Relaxed structures from a DFT study of N on O's site in HfZrO4 (P-1)

They can include metastable forms and reference structures, such as a clean host or a free molecule. Learned potentials proposed many of the starting structures, and made any amorphous part.

A periodic cell (Hf24NO95Zr24, charge +4, atomic moments summing to 0.8 μB), relaxed in r2SCAN:
144
Lattice="4.2063 -10.4216 -5.2528 -4.2767 -10.3946 5.2606 -6.9153 -0.0147 -10.4522" pbc="T T T"
Zr -3.678 -10.689 -14.189
O -2.406 -9.138 -13.068
O -4.301 -11.301 -12.246
O -4.311 -6.08 -12.238
Zr -1.055 -10.406 -11.969
Hf -3.129 -7.582 -11.553
Hf -3.221 -12.872 -11.522
O -4.917 -13.894 -11.26
O -4.793 -8.707 -11.266
O -6.774 -16.914 -10.573
O -6.711 -11.717 -10.55
O -1.64 -11.715 -10.558
O -6.7 -1.285 -10.558
O -6.682 -6.494 -10.546
O -1.836 -9.126 -10.417
O -3.846 -6.964 -9.663
O -3.907 -12.213 -9.598
Hf -5.968 -18.39 -9.449
Hf -5.653 -13.249 -9.354
Hf -5.588 -8.02 -9.382
Hf -5.596 -2.82 -9.384
Hf -0.548 -7.938 -9.247
Zr -7.923 -15.794 -8.904
Zr -7.846 -10.647 -8.933
Zr -2.719 -10.645 -8.921
Zr -7.821 -5.436 -8.903
Zr -2.73 -5.389 -8.929
Zr -2.659 -15.738 -8.835
O 0.637 -9.533 -8.768
O -4.506 -14.907 -8.74
O -4.423 -9.542 -8.666
O -4.448 -4.319 -8.645
O -1.131 -11.773 -7.967
O -6.327 -16.985 -7.946
O -6.263 -11.761 -7.94
O -6.242 -6.578 -7.927
O -1.157 -6.541 -7.92
O -6.207 -1.363 -7.936
O -1.625 -14.259 -7.747
O -6.748 -14.247 -7.714
O -6.734 -9.057 -7.725
O -1.647 -9.039 -7.723
O -6.752 -3.857 -7.698
O 1.687 -11.273 -7.064
O -4.053 -18.894 -7.034
O -8.58 -11.293 -7.02
O -3.404 -11.256 -7.013
O -3.455 -6.06 -7.002
O -3.321 -16.334 -6.908
O -8.57 -6.156 -6.889
Zr -5.139 -10.202 -6.753
Zr -0.053 -10.205 -6.767
Zr -5.165 -15.404 -6.723
Zr -5.177 -4.985 -6.717
Hf -7.397 -12.788 -6.302
Hf -2.261 -12.796 -6.299
Hf -7.354 -7.69 -6.347
Hf -2.273 -7.577 -6.282
O -4.023 -13.823 -6.08
O 1.109 -8.657 -6.087
O -3.982 -3.411 -6.062
O -9.102 -13.861 -5.976
O -4.005 -8.633 -6.033
O -9.081 -8.727 -5.796
O -5.806 -16.895 -5.316
O -0.677 -16.867 -5.331
O -5.807 -11.702 -5.323
O -0.69 -11.685 -5.343
O -6.011 -6.499 -5.26
O -0.687 -6.454 -5.328
O -6.32 -14.329 -5.095
O -1.183 -14.335 -5.128
O -6.288 -9.167 -5.112
O -1.172 -9.118 -5.113
O -6.256 -3.916 -5.077
O -1.171 -3.881 -5.126
O -3.077 -17.467 -4.532
O 2.135 -6.948 -4.457
O -3.006 -1.693 -4.465
O -3.007 -12.164 -4.415
O 2.1 -12.177 -4.433
O -8.19 -12.002 -4.391
O -3.017 -6.916 -4.407
Hf -4.717 -13.24 -4.148
Hf 0.375 -13.239 -4.133
Hf -4.691 -8.022 -4.127
Hf 0.397 -8.009 -4.144
Hf -4.672 -2.804 -4.128
O -7.998 -7.44 -3.806
Zr -1.873 -15.842 -3.735
Zr -6.804 -10.668 -3.72
Zr -1.802 -10.629 -3.709
Zr -1.783 -5.405 -3.699
O -3.609 -14.784 -3.466
O 1.566 -14.755 -3.412
O -3.535 -9.538 -3.438
O 1.576 -9.531 -3.445
O -3.521 -4.305 -3.421
N -8.231 -8.606 -3.123
O -0.294 -16.964 -2.734
O -5.377 -11.762 -2.72
O -0.22 -11.775 -2.719
O -5.29 -6.541 -2.691
O -0.205 -6.55 -2.72
O -0.764 -19.455 -2.52
O -0.778 -14.276 -2.518
O -5.883 -14.232 -2.473
O -5.781 -9.031 -2.493
O -0.715 -9.047 -2.489
O -0.714 -3.826 -2.497
O -2.631 -16.509 -1.854
O -2.53 -11.283 -1.795
O -7.712 -11.14 -1.822
O -2.5 -6.064 -1.776
Zr -4.313 -15.35 -1.484
Zr 0.817 -15.399 -1.539
Zr -4.222 -10.169 -1.49
Zr 0.858 -10.189 -1.51
Zr 0.861 -4.969 -1.504
Zr -4.194 -4.948 -1.49
Hf -1.482 -17.997 -1.139
Hf -6.52 -12.773 -1.057
Hf -1.374 -12.798 -1.087
Hf -1.336 -7.584 -1.07
Hf -6.324 -7.506 -1.099
Hf -1.348 -2.37 -1.094
O -3.101 -13.868 -0.792
O -3.057 -8.661 -0.763
O -3.056 -3.44 -0.784
O -4.952 -11.647 -0.098
O -0.414 -19.552 0.075
O -0.306 -14.343 0.112
O -5.413 -9.076 0.111
O -0.229 -9.126 0.116
O -0.247 -3.924 0.128
O -2.145 -12.111 0.801
O -2.093 -6.926 0.842
Hf -3.863 -13.179 1.104
Hf -3.809 -7.998 1.127
Zr -6.081 -10.575 1.533
O -2.695 -14.692 1.837
O -2.617 -9.461 1.882
O -4.483 -11.723 2.521
Zr -3.394 -10.195 3.718

A periodic cell (Hf12NO47Zr12, charge +4, atomic moments summing to 0.8 μB), relaxed in r2SCAN:
72
Lattice="-6.0065 5.1987 -5.2178 -6.0416 -5.2094 -5.2139 -3.3502 0.0228 10.493" pbc="T T T"
O -8.531 -0.886 -7.158
Zr -10.287 0.102 -6.635
Hf -7.39 -2.431 -6.323
Hf -7.419 2.792 -6.306
O -9.071 1.653 -6.071
O -10.928 -1.299 -5.287
O -6.238 -3.874 -5.194
O -11.383 1.262 -5.063
O -6.257 1.267 -5.084
O -8.151 -1.687 -4.498
O -8.154 3.492 -4.465
Hf -9.824 -2.822 -4.117
Hf -4.872 -2.635 -4.123
Hf -9.833 2.388 -4.121
Hf -4.814 2.351 -4.088
Zr -7.004 -0.205 -3.679
Zr -12.05 -0.214 -3.627
O -8.661 0.917 -3.363
O -10.473 -1.342 -2.687
O -5.399 -1.323 -2.692
O -5.314 3.843 -2.698
O -5.61 -3.871 -2.547
O -5.852 1.347 -2.479
O -10.955 1.345 -2.397
O -12.884 -1.054 -1.876
O -2.576 -0.927 -1.867
O -7.645 4.274 -1.862
O -7.715 -0.974 -1.813
Zr -14.631 0.064 -1.554
Zr -9.346 0.208 -1.462
Zr -4.258 0.233 -1.49
Hf -6.471 2.815 -1.068
Hf -6.461 -2.394 -1.036
O -3.035 1.713 -0.786
O -8.081 -3.594 -0.658
O -8.129 1.692 -0.722
O -4.907 -1.294 -0.097
O -10.094 -1.318 -0.017
O -13.165 0.884 -0.044
O -10.418 1.293 0.205
O -5.358 1.277 0.152
O -12.639 -1.208 0.75
O -7.26 3.596 0.746
O -7.261 -1.67 0.781
N -12.917 0.115 1.021
Hf -8.899 -2.874 1.139
Hf -8.839 2.411 1.137
Zr -6.014 -0.24 1.539
Zr -0.914 -0.228 1.507
Zr -10.79 -0.194 1.673
O -7.685 0.933 1.934
O -2.531 0.977 1.861
O -7.648 -4.139 2.108
O -4.419 -1.354 2.527
O -9.615 3.842 2.524
O -9.452 -1.423 2.611
O -10.134 -3.905 2.719
O -4.896 1.36 2.747
O -9.996 1.333 2.817
O -6.743 -0.986 3.498
Zr -3.301 0.242 3.725
Zr -8.348 0.267 3.834
Hf -5.517 2.8 4.08
Hf -5.41 -2.357 4.169
O -7.194 1.763 4.611
O -4.012 -1.259 5.141
O -9.137 -1.259 5.183
O -9.188 3.907 5.171
O -4.464 1.3 5.354
O -6.391 -1.889 6.017
Zr -5.214 -0.2 6.753
O -6.865 0.968 7.084

A periodic cell (Hf12NO47Zr12, charge +5), relaxed in HSE06:
72
Lattice="-6.0065 5.1987 -5.2178 -6.0416 -5.2094 -5.2139 -3.3502 0.0228 10.493" pbc="T T T"
O -8.612 -0.785 -7.157
Zr -10.413 -0.087 -6.67
O -9.09 1.784 -6.682
Hf -7.438 -2.436 -6.349
O -11.025 -1.363 -5.275
O -6.331 -3.89 -5.168
O -11.176 1.256 -5.129
O -6.181 1.271 -5.074
O -8.123 3.47 -4.635
O -8.217 -1.665 -4.536
Hf -9.845 -2.852 -4.093
Hf -9.871 2.476 -3.997
Zr -7.023 -0.225 -3.712
Zr -12.068 -0.232 -3.641
O -8.638 0.963 -3.455
O -10.502 -1.343 -2.712
O -5.445 -1.296 -2.719
O -5.322 3.814 -2.7
O -5.57 -3.955 -2.628
O -5.846 1.344 -2.471
O -10.938 1.349 -2.435
N -3.362 -2.511 -2.272
O -2.752 -1.447 -1.995
O -7.739 -0.966 -1.878
O -7.684 4.223 -1.939
O -12.847 -0.968 -1.832
Zr -9.384 0.195 -1.51
Zr -14.452 0.275 -1.451
Zr -4.418 0.293 -1.478
Hf -6.48 -2.395 -1.09
Hf -6.58 2.773 -1.051
O -3.061 1.635 -0.779
O -8.043 -3.636 -0.706
O -8.211 1.659 -0.718
O -9.988 -1.305 -0.105
O -4.862 -1.295 -0.133
O -5.409 1.26 0.137
O -10.501 1.252 0.222
O -7.213 -1.679 0.71
O -12.323 -1.649 0.837
O -7.316 3.587 0.768
Hf -8.863 -2.843 1.1
Hf -8.925 2.396 1.151
Zr -10.952 -0.311 1.51
Zr -6.054 -0.221 1.548
Zr -0.903 -0.215 1.492
O -7.697 0.93 1.904
O -2.531 0.94 1.854
O -7.632 -4.163 2.009
O -9.569 -1.384 2.519
O -4.467 -1.322 2.539
O -9.663 3.906 2.603
O -10.072 -3.886 2.738
O -10.006 1.325 2.809
O -4.888 1.331 2.752
O -6.839 -1.041 3.357
Zr -8.392 0.194 3.748
Zr -3.315 0.211 3.704
Hf -5.558 2.823 4.134
Hf -5.588 -2.412 4.218
Hf -10.332 2.79 4.3
O -7.206 1.654 4.553
O -7.165 -3.696 4.812
O -9.213 -1.267 5.128
O -4.032 -1.288 5.139
O -9.002 3.977 5.214
O -4.402 1.279 5.336
O -6.422 -1.565 5.961
Hf -8.183 -2.626 6.263
Hf -7.906 2.362 6.416
Zr -5.078 -0.129 6.661
O -6.781 0.882 7.218

A periodic cell (Hf12NO47Zr12, charge +4, net moment 1 μB), relaxed in HSE06:
72
Lattice="-6.0065 5.1987 -5.2178 -6.0416 -5.2094 -5.2139 -3.3502 0.0228 10.493" pbc="T T T"
O -8.608 -0.789 -7.163
Zr -10.39 -0.028 -6.648
O -9.105 1.823 -6.442
Hf -7.429 -2.436 -6.344
O -11 -1.351 -5.286
O -6.309 -3.883 -5.14
O -11.264 1.241 -5.099
O -6.201 1.277 -5.095
O -8.109 3.497 -4.585
O -8.213 -1.665 -4.54
Hf -9.84 -2.859 -4.097
Hf -9.859 2.467 -4.064
Zr -7.014 -0.22 -3.73
Zr -12.067 -0.233 -3.639
O -8.651 0.947 -3.475
O -10.502 -1.352 -2.712
O -5.461 -1.277 -2.738
O -5.301 3.843 -2.702
O -5.585 -3.938 -2.594
O -5.833 1.351 -2.485
O -10.936 1.347 -2.443
N -3.334 -2.566 -2.279
O -2.773 -1.367 -1.98
O -7.746 -0.963 -1.886
O -7.665 4.241 -1.912
O -12.842 -0.966 -1.82
Zr -9.383 0.2 -1.522
Zr -4.38 0.264 -1.498
Zr -14.454 0.266 -1.429
Hf -6.483 -2.395 -1.103
Hf -6.552 2.776 -1.062
O -3.043 1.618 -0.774
O -8.07 -3.622 -0.713
O -8.194 1.66 -0.737
O -9.992 -1.308 -0.106
O -4.896 -1.294 -0.136
O -5.392 1.258 0.13
O -10.489 1.248 0.206
O -7.233 -1.682 0.705
O -12.337 -1.633 0.825
O -7.294 3.569 0.769
Hf -8.871 -2.859 1.104
Hf -8.916 2.387 1.14
Zr -10.96 -0.307 1.507
Zr -6.049 -0.236 1.53
Zr -0.897 -0.221 1.49
O -7.692 0.923 1.895
O -2.528 0.944 1.863
O -7.645 -4.182 2.01
O -9.576 -1.391 2.511
O -4.454 -1.335 2.511
O -9.635 3.883 2.589
O -10.073 -3.902 2.765
O -10.003 1.309 2.791
O -4.891 1.322 2.751
O -6.837 -1.044 3.337
Zr -8.395 0.198 3.747
Zr -3.321 0.206 3.705
Hf -5.555 2.817 4.138
Hf -5.588 -2.412 4.201
Hf -10.411 2.789 4.251
O -7.208 1.65 4.547
O -7.153 -3.697 4.817
O -9.196 -1.272 5.127
O -4.029 -1.299 5.129
O -9.033 3.964 5.195
O -4.413 1.265 5.351
O -6.433 -1.527 5.924
Hf -8.142 -2.626 6.305
Hf -7.933 2.376 6.403
Zr -5.095 -0.171 6.69
O -6.775 0.91 7.203

A periodic cell (Hf12NO47Zr12, charge +3), relaxed in HSE06:
72
Lattice="-6.0065 5.1987 -5.2178 -6.0416 -5.2094 -5.2139 -3.3502 0.0228 10.493" pbc="T T T"
O -8.601 -0.755 -7.065
O -9.15 1.868 -7.052
Zr -10.413 0.054 -6.71
Hf -7.437 -2.367 -6.325
O -10.978 -1.29 -5.297
O -6.393 -3.95 -5.136
O -11.198 1.278 -5.122
O -6.28 1.281 -5.125
O -8.161 3.327 -4.538
O -8.123 -1.736 -4.426
Hf -9.845 -2.828 -4.104
Hf -4.966 -2.803 -4.13
Hf -9.896 2.465 -3.978
Zr -6.958 -0.18 -3.691
Zr -12.071 -0.234 -3.641
O -8.696 0.869 -3.462
O -10.492 -1.351 -2.696
O -5.391 -1.351 -2.692
O -5.331 3.869 -2.715
O -5.82 -3.937 -2.552
O -5.807 1.346 -2.499
O -10.981 1.354 -2.425
O -7.696 4.243 -1.861
O -12.789 -0.878 -1.767
O -7.669 -0.889 -1.795
O -2.409 -0.726 -1.716
Zr -9.367 0.183 -1.497
Zr -4.228 0.199 -1.5
Zr -14.494 0.229 -1.445
Hf -6.458 -2.373 -1.054
Hf -6.494 2.761 -1.065
O -3.134 1.825 -0.87
O -8.195 1.709 -0.772
O -8.124 -3.541 -0.746
O -10.001 -1.28 -0.071
O -4.859 -1.283 -0.074
O -10.463 1.235 0.145
O -5.376 1.252 0.152
O -7.173 -1.727 0.831
O -7.242 3.517 0.803
O -12.371 -1.624 0.886
Hf -8.903 -2.806 1.124
Hf -8.902 2.381 1.131
Zr -1.002 -0.293 1.479
Zr -11.036 -0.209 1.557
Zr -6.023 -0.194 1.583
O -2.662 0.826 1.795
O -7.713 -4.266 1.918
O -7.696 0.877 1.874
N -12.441 1.663 2.031
O -4.475 -1.352 2.596
O -9.595 -1.33 2.552
O -9.519 3.873 2.565
O -10.069 -3.838 2.755
O -4.911 1.342 2.794
O -9.948 1.358 2.768
O -6.763 -0.925 3.587
Zr -8.438 0.237 3.786
Zr -3.362 0.218 3.767
Hf -10.605 2.861 4.106
Hf -5.596 -2.481 4.225
Hf -5.555 2.834 4.188
O -7.276 1.765 4.492
O -7.313 -3.537 4.649
O -4.161 -1.264 5.215
O -9.167 -1.248 5.176
O -9.127 3.951 5.183
O -4.438 1.304 5.394
Hf -8.02 2.392 6.355
O -6.225 -2.239 6.54
Zr -5.071 -0.12 6.873
O -6.887 0.766 6.997

A periodic cell (Hf12NO47Zr12, charge +2, net moment 1 μB), relaxed in HSE06:
72
Lattice="-6.0065 5.1987 -5.2178 -6.0416 -5.2094 -5.2139 -3.3502 0.0228 10.493" pbc="T T T"
O -8.596 -0.813 -7.144
Zr -10.329 0.119 -6.602
Hf -7.42 -2.39 -6.342
Hf -7.387 2.754 -6.302
O -9.117 1.691 -6.072
O -10.939 -1.295 -5.269
O -6.256 -3.92 -5.146
O -6.262 1.248 -5.107
O -11.399 1.239 -5.03
O -8.139 -1.69 -4.47
O -8.109 3.462 -4.424
Hf -9.824 -2.836 -4.086
Hf -4.852 -2.668 -4.097
Hf -9.831 2.385 -4.109
Zr -6.967 -0.189 -3.688
Zr -12.067 -0.237 -3.594
O -8.649 0.887 -3.386
O -10.498 -1.361 -2.676
O -5.395 -1.304 -2.682
O -5.284 3.878 -2.712
O -5.669 -3.861 -2.485
O -5.818 1.355 -2.476
O -10.934 1.342 -2.421
O -12.852 -0.978 -1.767
O -7.695 -0.943 -1.818
O -2.531 -0.897 -1.798
O -7.617 4.291 -1.828
Zr -14.6 0.106 -1.482
Zr -9.35 0.201 -1.486
Zr -4.24 0.216 -1.488
Hf -6.465 2.792 -1.054
Hf -6.475 -2.389 -1.031
O -3.071 1.745 -0.799
O -8.119 -3.572 -0.69
O -8.138 1.69 -0.744
O -13.048 1.342 -0.365
O -10.003 -1.311 -0.078
O -4.905 -1.288 -0.081
O -10.412 1.245 0.158
O -5.353 1.257 0.167
O -7.237 -1.7 0.805
O -7.237 3.536 0.813
O -12.307 -1.788 0.863
N -12.89 0.877 0.935
Hf -8.886 2.366 1.142
Hf -8.916 -2.862 1.152
Zr -11.038 -0.295 1.483
Zr -0.886 -0.247 1.516
Zr -6.021 -0.245 1.567
O -7.704 0.886 1.897
O -2.541 0.925 1.857
O -7.682 -4.205 2.068
O -4.435 -1.353 2.54
O -9.57 -1.394 2.553
O -9.574 3.85 2.557
O -10.104 -3.897 2.773
O -10.063 1.316 2.758
O -4.889 1.311 2.774
O -6.806 -1.018 3.456
Zr -3.307 0.216 3.736
Zr -8.468 0.218 3.754
Hf -5.483 -2.371 4.191
Hf -5.567 2.773 4.177
O -7.265 1.664 4.502
O -9.164 -1.27 5.149
O -4.013 -1.291 5.147
O -9.144 3.906 5.179
O -4.435 1.243 5.381
O -6.366 -1.76 6.076
Hf -8.025 2.384 6.373
Zr -5.177 -0.218 6.792
O -6.874 0.858 7.094

A periodic cell (Hf12NO47Zr12, charge +1), relaxed in HSE06:
72
Lattice="-6.0065 5.1987 -5.2178 -6.0416 -5.2094 -5.2139 -3.3502 0.0228 10.493" pbc="T T T"
O -8.572 -0.922 -6.982
O -9.131 1.744 -6.88
Zr -10.369 0.083 -6.736
Hf -7.372 -2.408 -6.273
O -10.966 -1.335 -5.298
O -6.275 -3.943 -5.076
O -11.221 1.257 -5.089
O -6.28 1.277 -5.116
O -8.168 3.361 -4.541
O -8.116 -1.756 -4.372
Hf -9.845 -2.833 -4.097
Hf -4.733 -2.794 -4.068
Hf -9.894 2.448 -3.981
Zr -12.061 -0.237 -3.652
Zr -6.949 -0.212 -3.695
O -8.682 0.875 -3.459
O -10.493 -1.34 -2.691
O -5.36 -1.329 -2.689
O -5.344 3.869 -2.746
O -5.879 -3.897 -2.489
O -5.824 1.346 -2.492
O -10.962 1.353 -2.415
O -7.678 4.25 -1.864
O -12.82 -0.927 -1.807
O -7.672 -0.888 -1.796
O -2.488 -0.819 -1.804
Zr -9.387 0.2 -1.476
Zr -4.229 0.227 -1.498
Zr -14.484 0.243 -1.441
Hf -6.462 -2.378 -1.076
Hf -6.49 2.775 -1.067
O -8.183 1.697 -0.769
O -3.051 1.719 -0.756
O -8.141 -3.533 -0.736
O -10.023 -1.281 -0.081
O -4.874 -1.298 -0.076
O -5.376 1.249 0.138
O -10.473 1.268 0.186
O -7.207 -1.714 0.797
O -12.409 -1.606 0.835
O -7.243 3.529 0.787
Hf -8.924 -2.801 1.139
Hf -8.915 2.382 1.128
Zr -0.96 -0.254 1.479
Zr -11.136 -0.21 1.629
Zr -6.043 -0.212 1.555
O -2.644 0.829 1.815
O -7.695 -4.247 1.919
O -7.69 0.913 1.867
N -12.621 1.236 2.237
O -9.591 -1.321 2.547
O -9.568 3.875 2.53
O -4.47 -1.337 2.571
O -10.029 -3.832 2.8
O -4.908 1.348 2.786
O -9.953 1.357 2.785
O -6.811 -0.958 3.412
Zr -8.455 0.219 3.771
Zr -3.337 0.227 3.755
Hf -10.644 2.859 4.086
Hf -5.561 2.838 4.188
Hf -5.602 -2.38 4.25
O -7.252 1.701 4.515
O -7.225 -3.604 4.675
O -9.154 3.952 5.14
O -4.025 -1.261 5.153
O -9.163 -1.25 5.173
O -4.451 1.304 5.397
O -6.4 -1.582 6.034
Hf -8.042 2.397 6.35
Zr -5.147 -0.169 6.786
O -6.83 0.971 7.129

A periodic cell (Hf12NO47Zr12, net moment 1 μB), relaxed in HSE06:
72
Lattice="-6.0065 5.1987 -5.2178 -6.0416 -5.2094 -5.2139 -3.3502 0.0228 10.493" pbc="T T T"
O -8.521 -0.898 -7.005
Zr -10.247 0.211 -6.712
Hf -7.364 -2.403 -6.301
Hf -7.339 2.817 -6.308
O -9.071 1.735 -6.039
O -10.928 -1.287 -5.305
O -6.28 -3.94 -5.099
O -11.383 1.267 -5.079
O -6.253 1.279 -5.101
O -8.1 -1.746 -4.39
O -8.089 3.468 -4.411
Hf -9.833 -2.819 -4.109
Hf -9.822 2.398 -4.119
Zr -12.048 -0.222 -3.67
Zr -6.933 -0.209 -3.692
O -8.648 0.877 -3.407
O -10.475 -1.344 -2.694
O -5.353 -1.33 -2.717
O -5.315 3.873 -2.724
O -5.857 -3.852 -2.48
O -10.949 1.351 -2.463
O -5.81 1.36 -2.485
O -12.777 -0.861 -1.758
O -7.652 -0.866 -1.783
O -2.518 -0.87 -1.803
O -7.636 4.325 -1.787
Zr -14.498 0.232 -1.472
Zr -9.368 0.228 -1.493
Zr -4.237 0.223 -1.512
Hf -6.477 -2.387 -1.071
Hf -6.454 2.821 -1.065
O -8.2 -3.473 -0.776
O -8.175 1.737 -0.781
O -3.053 1.731 -0.794
O -10.016 -1.277 -0.084
O -4.9 -1.269 -0.105
O -10.477 1.268 0.142
O -5.365 1.266 0.137
O -7.207 -1.736 0.838
O -7.199 3.476 0.833
O -12.347 -1.704 0.858
Hf -8.93 -2.824 1.125
Hf -8.924 2.397 1.115
Zr -6.031 -0.214 1.547
Zr -0.899 -0.212 1.531
Zr -11.098 -0.244 1.565
O -7.766 -4.34 1.831
N -12.859 0.892 1.825
O -7.75 0.88 1.837
O -2.623 0.869 1.82
O -4.456 -1.343 2.515
O -9.569 3.863 2.536
O -9.543 -1.36 2.553
O -10.076 -3.856 2.771
O -10.056 1.353 2.77
O -4.921 1.358 2.755
O -6.742 -0.839 3.47
Zr -8.469 0.241 3.749
Zr -3.348 0.225 3.726
Hf -5.593 -2.385 4.173
Hf -5.559 2.829 4.168
O -7.351 -3.411 4.418
O -7.291 1.761 4.461
O -4.018 -1.26 5.138
O -9.162 -1.226 5.155
O -9.123 3.959 5.156
O -4.475 1.281 5.371
O -6.33 -1.734 6.084
Hf -8.098 -2.755 6.348
Hf -8.033 2.414 6.36
Zr -5.141 -0.205 6.783
O -6.857 0.895 7.07

A periodic cell (Hf12NO47Zr12, charge -1), relaxed in HSE06:
72
Lattice="-6.0065 5.1987 -5.2178 -6.0416 -5.2094 -5.2139 -3.3502 0.0228 10.493" pbc="T T T"
O -8.527 -0.902 -6.994
Zr -10.224 0.243 -6.785
Hf -7.344 -2.396 -6.298
Hf -7.34 2.809 -6.297
O -9.049 1.729 -5.972
O -10.933 -1.286 -5.309
O -6.276 -3.942 -5.108
O -11.387 1.28 -5.074
O -6.253 1.273 -5.089
O -8.101 -1.747 -4.387
O -8.083 3.479 -4.398
Hf -9.833 -2.813 -4.117
Hf -9.807 2.38 -4.109
Zr -12.045 -0.217 -3.685
Zr -6.911 -0.231 -3.686
O -8.627 0.873 -3.382
O -5.339 -1.354 -2.705
O -10.475 -1.341 -2.703
O -5.348 3.828 -2.716
O -5.911 -3.855 -2.465
O -10.942 1.347 -2.461
O -5.807 1.331 -2.472
O -12.775 -0.859 -1.759
O -7.651 -0.874 -1.778
O -2.517 -0.886 -1.806
O -7.641 4.327 -1.779
Zr -14.491 0.236 -1.469
Zr -9.369 0.222 -1.479
Zr -4.232 0.213 -1.506
Hf -6.472 -2.391 -1.061
Hf -6.445 2.823 -1.065
O -8.21 -3.461 -0.772
O -8.17 1.73 -0.773
O -3.044 1.725 -0.795
O -10.029 -1.271 -0.094
O -4.896 -1.267 -0.091
O -10.483 1.29 0.145
O -5.362 1.267 0.137
O -7.216 -1.727 0.842
O -7.201 3.479 0.836
O -12.33 -1.773 0.857
Hf -8.953 -2.799 1.132
Hf -8.926 2.389 1.122
Zr -6.026 -0.216 1.547
Zr -0.88 -0.208 1.533
Zr -11.219 -0.181 1.581
O -7.768 -4.329 1.829
O -7.74 0.882 1.833
O -2.622 0.869 1.817
N -12.899 0.873 1.854
O -4.451 -1.342 2.522
O -9.566 3.87 2.535
O -9.558 -1.351 2.557
O -10.074 -3.853 2.774
O -10.032 1.365 2.785
O -4.919 1.359 2.754
O -6.746 -0.844 3.45
Zr -8.484 0.224 3.746
Zr -3.34 0.233 3.727
Hf -5.582 -2.371 4.171
Hf -5.563 2.827 4.173
O -7.334 -3.413 4.407
O -7.296 1.746 4.452
O -3.999 -1.254 5.136
O -9.163 -1.226 5.158
O -9.117 3.952 5.154
O -4.475 1.276 5.372
O -6.325 -1.689 6.045
Hf -8.031 -2.833 6.375
Hf -8.028 2.401 6.361
Zr -5.135 -0.21 6.779
O -6.857 0.883 7.082

A periodic cell (Hf12NO47Zr12, charge +5), relaxed in DD-RSH-CAM:
72
Lattice="-6.0065 5.1987 -5.2178 -6.0416 -5.2094 -5.2139 -3.3502 0.0228 10.493" pbc="T T T"
O -8.624 -0.782 -7.172
Zr -10.422 -0.087 -6.674
O -9.089 1.783 -6.702
Hf -7.442 -2.439 -6.35
O -11.035 -1.363 -5.284
O -6.327 -3.884 -5.17
O -11.161 1.251 -5.123
O -6.17 1.275 -5.064
O -8.122 3.469 -4.646
O -8.22 -1.654 -4.548
Hf -9.84 -2.848 -4.093
Hf -9.866 2.477 -3.993
Zr -7.028 -0.224 -3.711
Zr -12.072 -0.234 -3.643
O -8.63 0.969 -3.439
O -10.514 -1.337 -2.716
O -5.458 -1.289 -2.724
O -5.332 3.82 -2.702
O -5.564 -3.957 -2.633
O -5.835 1.346 -2.461
O -10.927 1.351 -2.427
N -3.358 -2.519 -2.259
O -2.766 -1.481 -1.995
O -7.692 4.214 -1.951
O -7.746 -0.967 -1.886
O -12.85 -0.968 -1.835
Zr -9.384 0.195 -1.51
Zr -14.449 0.277 -1.453
Zr -4.42 0.295 -1.473
Hf -6.484 -2.392 -1.091
Hf -6.59 2.774 -1.049
O -3.063 1.634 -0.772
O -8.044 -3.635 -0.702
O -8.211 1.65 -0.704
O -9.995 -1.305 -0.109
O -4.871 -1.299 -0.139
O -5.402 1.26 0.141
O -10.503 1.251 0.234
O -7.213 -1.675 0.704
O -12.319 -1.653 0.828
O -7.32 3.586 0.764
Hf -8.854 -2.846 1.101
Hf -8.926 2.393 1.153
Zr -10.947 -0.323 1.508
Zr -6.058 -0.219 1.55
Zr -0.906 -0.213 1.491
O -7.687 0.937 1.916
O -2.524 0.946 1.86
O -7.631 -4.172 2.007
O -9.576 -1.385 2.515
O -4.473 -1.317 2.531
O -9.684 3.906 2.607
O -10.061 -3.889 2.736
O -9.986 1.323 2.817
O -4.874 1.332 2.753
O -6.834 -1.031 3.356
Zr -8.387 0.196 3.75
Zr -3.311 0.211 3.699
Hf -5.559 2.82 4.132
Hf -5.595 -2.411 4.22
Hf -10.32 2.786 4.305
O -7.203 1.648 4.567
O -7.183 -3.674 4.796
O -9.22 -1.264 5.125
O -4.039 -1.288 5.134
O -9.003 3.976 5.215
O -4.392 1.274 5.337
O -6.42 -1.566 5.963
Hf -8.185 -2.609 6.264
Hf -7.894 2.36 6.424
Zr -5.074 -0.127 6.653
O -6.772 0.872 7.232
